Relaxed structures from a DFT study of these cases:
- Ru (P63/mmc)
- pseudomorphic Ru on fcc Co(111)

They can include metastable forms and reference structures, such as a clean host or a free molecule. Learned potentials proposed many of the starting structures, and made any amorphous part.

Whole layers (Co8Ru, net moment 15.1 μB), relaxed in r2SCAN+rVV10 with the first 2 atoms held:
9
Lattice="2.4772 0 0 1.2386 2.1453 0 0 0 36.2" pbc="T T F"
Co 1.239 0.715 2
Co 2.477 1.43 4.023
Co 0 0 6.053
Co 1.239 0.715 8.075
Co 2.477 1.43 10.095
Co 0 0 12.121
Co 1.239 0.715 14.136
Co 2.477 1.43 16.19
Ru 0 0 18.314

Whole layers (Co8Ru, net moment 14.8 μB), relaxed in r2SCAN+rVV10 with the first 2 atoms held:
9
Lattice="2.4772 0 0 1.2386 2.1453 0 0 0 36.2" pbc="T T F"
Co 1.239 0.715 2
Co 2.477 1.43 4.023
Co 0 0 6.053
Co 1.239 0.715 8.076
Co 2.477 1.43 10.095
Co 0 0 12.123
Co 1.239 0.715 14.139
Co 2.477 1.43 16.167
Ru 1.239 0.715 18.296

Whole layers (Co8Ru, net moment 12.5 μB), relaxed in PBEsol with the first 2 atoms held:
9
Lattice="2.4512 0 0 1.2256 2.1228 0 0 0 35.8206" pbc="T T F"
Co 1.226 0.708 1.979
Co 2.451 1.415 3.98
Co 0 0 6.002
Co 1.226 0.708 7.993
Co 2.451 1.415 10
Co 0 0 11.998
Co 1.226 0.708 14.001
Co 2.451 1.415 15.985
Ru 1.226 0.708 18.049

Whole layers (Co8Ru, net moment 12.7 μB), relaxed in rev-vdW-DF2 with the first 2 atoms held:
9
Lattice="2.473 0 0 1.2365 2.1416 0 0 0 36.1381" pbc="T T F"
Co 1.236 0.714 1.997
Co 2.473 1.428 4.016
Co 0 0 6.055
Co 1.236 0.714 8.064
Co 2.473 1.428 10.088
Co 0 0 12.105
Co 1.236 0.714 14.124
Co 2.473 1.428 16.126
Ru 1.236 0.714 18.209

Whole layers (Co8Ru, net moment 13.5 μB), relaxed in RPBE with the first 2 atoms held:
9
Lattice="2.5149 0 0 1.2574 2.178 0 0 0 36.7506" pbc="T T F"
Co 1.257 0.726 2.03
Co 2.515 1.452 4.084
Co 0 0 6.155
Co 1.257 0.726 8.203
Co 2.515 1.452 10.256
Co 0 0 12.312
Co 1.257 0.726 14.356
Co 2.515 1.452 16.405
Ru 1.257 0.726 18.514

Whole layers (Co8Ru2, net moment 14.3 μB), relaxed in r2SCAN+rVV10 with the first 2 atoms held:
10
Lattice="2.4772 0 0 1.2386 2.1453 0 0 0 36.2" pbc="T T F"
Co 1.239 0.715 2
Co 2.477 1.43 4.023
Co 1.239 2.141 6.053
Co 1.239 0.708 8.071
Co 2.477 1.419 10.094
Co 1.239 2.131 12.114
Co 1.239 0.698 14.135
Co 2.477 1.411 16.128
Ru 1.239 0.694 18.272
Ru 2.477 1.408 20.472

Whole layers (Co8Ru2, net moment 14.2 μB), relaxed in r2SCAN+rVV10 with the first 2 atoms held:
10
Lattice="2.4772 0 0 1.2386 2.1453 0 0 0 36.2" pbc="T T F"
Co 1.239 0.715 2
Co 2.477 1.43 4.023
Co 2.477 0.005 6.054
Co 1.239 0.725 8.073
Co 2.477 1.444 10.095
Co 2.477 0.018 12.116
Co 1.239 0.738 14.14
Co 2.477 1.456 16.128
Ru 1.239 0.745 18.29
Ru 2.477 0.031 20.5

Whole layers (Co8Ru2, net moment 12.6 μB), relaxed in PBEsol with the first 2 atoms held:
10
Lattice="2.4512 0 0 1.2256 2.1228 0 0 0 35.8206" pbc="T T F"
Co 1.226 0.708 1.979
Co 2.451 1.415 3.98
Co 2.451 0.003 6.003
Co 1.226 0.713 7.994
Co 2.451 1.423 10.003
Co 2.451 0.011 12
Co 1.226 0.721 14.01
Co 2.451 1.431 15.991
Ru 1.226 0.725 18.092
Ru 2.451 1.434 20.314

Whole layers (Co8Ru2, net moment 12.8 μB), relaxed in rev-vdW-DF2 with the first 2 atoms held:
10
Lattice="2.473 0 0 1.2365 2.1416 0 0 0 36.1381" pbc="T T F"
Co 1.236 0.714 1.997
Co 2.473 1.428 4.016
Co 0 0 6.057
Co 1.236 0.715 8.066
Co 2.473 1.429 10.093
Co 2.473 0.002 12.108
Co 1.236 0.716 14.137
Co 2.473 1.431 16.134
Ru 1.236 0.717 18.257
Ru 2.473 1.431 20.49

Whole layers (Co8Ru2, net moment 13.4 μB), relaxed in RPBE with the first 2 atoms held:
10
Lattice="2.5149 0 0 1.2574 2.178 0 0 0 36.7506" pbc="T T F"
Co 1.257 0.726 2.03
Co 2.515 1.452 4.084
Co 2.515 0.004 6.157
Co 1.258 0.733 8.201
Co 2.515 1.462 10.259
Co 2.515 0.013 12.309
Co 1.258 0.742 14.367
Co 2.515 1.47 16.401
Ru 1.258 0.746 18.555
Ru 2.515 1.473 20.778

Whole layers (Co8Ru3, net moment 14.6 μB), relaxed in r2SCAN+rVV10 with the first 2 atoms held:
11
Lattice="2.4772 0 0 1.2386 2.1453 0 0 0 36.2" pbc="T T F"
Co 1.239 0.715 2
Co 2.477 1.43 4.023
Co 2.477 0.002 6.053
Co 1.239 0.719 8.074
Co 2.477 1.435 10.096
Co 2.477 0.007 12.12
Co 1.239 0.723 14.144
Co 2.477 1.44 16.139
Ru 1.239 0.726 18.308
Ru 2.477 1.442 20.532
Ru 2.477 0.012 22.757

Whole layers (Co8Ru3, net moment 14.7 μB), relaxed in r2SCAN+rVV10 with the first 2 atoms held:
11
Lattice="2.4772 0 0 1.2386 2.1453 0 0 0 36.2" pbc="T T F"
Co 1.239 0.715 2
Co 2.477 1.43 4.023
Co 2.477 0.007 6.053
Co 1.239 0.727 8.074
Co 2.477 1.448 10.096
Co 2.477 0.022 12.118
Co 1.239 0.742 14.143
Co 2.477 1.461 16.144
Ru 1.239 0.749 18.316
Ru 2.477 1.465 20.519
Ru 1.239 0.751 22.709

Whole layers (Co8Ru3, net moment 12.8 μB), relaxed in PBEsol with the first 2 atoms held:
11
Lattice="2.4512 0 0 1.2256 2.1228 0 0 0 35.8206" pbc="T T F"
Co 1.226 0.708 1.979
Co 2.451 1.415 3.98
Co 1.226 2.116 6.003
Co 1.226 0.695 7.993
Co 2.451 1.397 10.002
Co 1.226 2.1 11.997
Co 1.226 0.679 14.005
Co 2.451 1.382 15.99
Ru 1.226 0.671 18.108
Ru 2.451 1.377 20.338
Ru 1.226 0.669 22.549

Whole layers (Co8Ru3, net moment 13 μB), relaxed in rev-vdW-DF2 with the first 2 atoms held:
11
Lattice="2.473 0 0 1.2365 2.1416 0 0 0 36.1381" pbc="T T F"
Co 1.236 0.714 1.997
Co 2.473 1.428 4.016
Co 1.236 2.134 6.057
Co 1.236 0.701 8.065
Co 2.473 1.408 10.092
Co 1.236 2.116 12.106
Co 1.236 0.683 14.132
Co 2.473 1.391 16.134
Ru 1.237 0.673 18.274
Ru 2.473 1.385 20.512
Ru 1.237 0.671 22.735

Whole layers (Co8Ru3, net moment 13.6 μB), relaxed in RPBE with the first 2 atoms held:
11
Lattice="2.5149 0 0 1.2574 2.178 0 0 0 36.7506" pbc="T T F"
Co 1.257 0.726 2.03
Co 2.515 1.452 4.084
Co 1.257 2.173 6.157
Co 1.257 0.718 8.2
Co 2.515 1.44 10.258
Co 1.257 2.162 12.306
Co 1.257 0.705 14.364
Co 2.515 1.426 16.401
Ru 1.257 0.696 18.576
Ru 2.515 1.421 20.808
Ru 1.257 0.694 23.02

Whole layers (Co8Ru, net moment 10.8 μB), relaxed in r2SCAN+rVV10 with the first 2 atoms held:
9
Lattice="2.4772 0 0 1.2386 2.1453 0 0 0 36.2" pbc="T T F"
Co 1.239 0.715 2
Co 2.477 1.43 4.023
Co 0 0 6.054
Co 1.239 0.715 8.072
Co 2.477 1.43 10.097
Co 0 0 12.116
Co 1.239 0.715 14.142
Ru 2.477 1.43 16.303
Co 0 0 18.395

Whole layers (Co8Ru, net moment 10.9 μB), relaxed in r2SCAN+rVV10 with the first 2 atoms held:
9
Lattice="2.4772 0 0 1.2386 2.1453 0 0 0 36.2" pbc="T T F"
Co 1.239 0.715 2
Co 2.477 1.43 4.023
Co 0 0 6.054
Co 1.239 0.715 8.071
Co 2.477 1.43 10.097
Co 0 0 12.115
Co 1.239 0.715 14.145
Ru 2.477 1.43 16.298
Co 1.239 0.715 18.375

Whole layers (Co8Ru, net moment 9.5 μB), relaxed in PBEsol with the first 2 atoms held:
9
Lattice="2.4512 0 0 1.2256 2.1228 0 0 0 35.8206" pbc="T T F"
Co 1.226 0.708 1.979
Co 2.451 1.415 3.98
Co 0 0 6.004
Co 1.226 0.708 7.993
Co 2.451 1.415 10.003
Co 0 0 11.996
Co 1.226 0.708 14.002
Ru 2.451 1.415 16.118
Co 1.226 0.708 18.189

Whole layers (Co8Ru, net moment 9.7 μB), relaxed in rev-vdW-DF2 with the first 2 atoms held:
9
Lattice="2.473 0 0 1.2365 2.1416 0 0 0 36.1381" pbc="T T F"
Co 1.236 0.714 1.997
Co 2.473 1.428 4.016
Co 0 0 6.058
Co 1.236 0.714 8.066
Co 2.473 1.428 10.094
Co 0 0 12.107
Co 1.237 0.714 14.13
Ru 2.473 1.428 16.266
Co 1.237 0.714 18.357

Whole layers (Co8Ru, net moment 10 μB), relaxed in RPBE with the first 2 atoms held:
9
Lattice="2.5149 0 0 1.2574 2.178 0 0 0 36.7506" pbc="T T F"
Co 1.257 0.726 2.03
Co 2.515 1.452 4.084
Co 0 0 6.159
Co 1.257 0.726 8.2
Co 2.515 1.452 10.26
Co 0 0 12.306
Co 1.257 0.726 14.363
Ru 2.515 1.452 16.526
Co 1.257 0.726 18.629
